Relaxed structures: AlAs0.8125P0.1875/In0.25Al0.75As on AlAs0.8125P0.1875(001)

Each layer is strained to the substrate's lattice, and an alloy is one quasirandom cell.

Bulk In0.25Al0.75As, strained in its (001) plane (12 Al, 16 As and 4 In atoms), relaxed in r2SCAN+rVV10:
32
Lattice="7.9592 0 0 0 7.9592 0 0 0 11.8051" pbc="T T T"
Al 4.028 3.998 0.713
Al 7.907 4.002 0.71
Al 4.037 7.939 0.715
In 7.902 7.936 0.712
As 1.985 3.982 2.03
As 2.087 7.958 2.123
As 5.969 3.993 2.237
As 5.87 7.952 2.33
In 2 2.015 3.716
Al 5.956 2.01 3.72
In 2.002 5.945 3.718
Al 5.957 5.953 3.714
As 7.852 5.968 5.233
As 4.075 1.999 5.272
As 7.863 1.992 5.253
As 4.088 5.959 5.252
Al 4.019 3.991 6.665
Al 7.912 3.992 6.666
Al 4.022 7.946 6.667
Al 7.916 7.947 6.666
As 1.997 4.075 8.01
As 1.991 7.864 8.031
As 5.954 3.978 8.139
As 5.968 0.001 8.158
In 2.015 2.001 9.569
Al 5.95 2.002 9.569
Al 2.012 5.956 9.561
Al 5.954 5.956 9.567
As 7.953 5.871 10.949
As 7.852 2.087 11.042
As 3.996 5.97 11.041
As 4.095 1.986 11.134

A superlattice of the two layers (41 Al, 44 As, 7 In and 4 P atoms), relaxed in r2SCAN:
96
Lattice="7.9592 0 0 0 7.9592 0 0 0 34.5839" pbc="T T T"
Al 4.009 0.004 0.711
Al 7.927 3.988 0.722
Al 7.928 7.953 0.711
Al 4.009 3.977 0.751
As 1.984 3.988 2.118
As 1.991 7.953 2.101
As 5.974 3.989 2.188
As 5.966 7.951 2.169
Al 1.983 1.987 3.523
Al 5.974 1.987 3.569
Al 2.025 5.974 3.558
Al 5.933 5.974 3.604
As 3.967 1.989 4.949
P 3.968 5.971 4.946
As 0.011 1.988 4.973
As 0.011 5.972 4.968
Al 3.973 4.022 6.321
Al 3.973 7.918 6.321
Al 0.005 3.983 6.389
Al 0.005 7.957 6.389
As 2.014 3.986 7.779
As 5.945 3.986 7.771
As 2.013 7.953 7.774
As 5.946 7.953 7.767
Al 2.039 1.987 9.187
Al 5.921 1.987 9.187
Al 2.033 5.973 9.196
Al 5.927 5.973 9.196
As 0.004 1.987 10.568
P 3.977 1.981 10.556
As 0.004 5.972 10.567
P 3.977 5.979 10.556
Al 3.974 0 11.9
Al 3.973 3.98 11.861
Al 0.008 3.986 11.983
Al 0.008 7.952 11.992
As 2.039 3.99 13.349
As 5.923 3.99 13.315
As 2.022 7.949 13.386
As 5.941 7.95 13.353
Al 5.937 2.006 14.727
Al 2.028 2.006 14.774
Al 2.067 5.954 14.814
Al 5.899 5.953 14.767
As 7.939 2.09 16.095
As 7.938 5.871 16.098
As 4.008 1.99 16.218
P 4.01 5.967 16.216
In 7.908 0.002 17.62
Al 4.018 4.02 17.603
Al 7.915 3.98 17.618
Al 4.025 7.917 17.599
As 1.988 3.987 18.935
As 2.092 7.951 19.025
As 5.963 3.977 19.12
As 5.86 0.002 19.21
In 2.011 2.014 20.605
Al 5.947 2.007 20.609
In 1.998 5.945 20.62
Al 5.958 5.951 20.583
As 7.863 1.99 22.128
As 4.097 5.958 22.131
As 7.841 5.967 22.115
As 4.077 1.998 22.164
Al 4.021 3.993 23.545
Al 7.91 3.989 23.54
Al 4.024 7.942 23.546
Al 7.914 7.948 23.54
As 1.995 4.074 24.882
As 1.99 7.863 24.9
As 5.969 0.001 25.031
As 5.955 3.977 25.012
In 2.014 1.999 26.44
Al 5.952 2.001 26.436
Al 2.011 5.956 26.426
Al 5.956 5.957 26.433
As 7.953 5.872 27.809
As 7.849 2.084 27.908
As 3.997 5.97 27.899
As 4.098 1.985 27.996
Al 4.03 3.999 29.371
Al 7.904 4.004 29.369
Al 4.039 7.937 29.377
In 7.898 7.932 29.381
As 1.985 3.983 30.676
As 2.089 -0.001 30.779
As 5.968 4.001 30.896
As 5.866 7.944 30.998
In 1.999 2.02 32.36
Al 5.954 2.015 32.363
In 2.006 5.941 32.362
Al 5.95 5.949 32.391
As 4.077 2.011 33.907
As 7.859 1.996 33.888
As 4.071 5.949 33.923
As 7.867 5.966 33.883
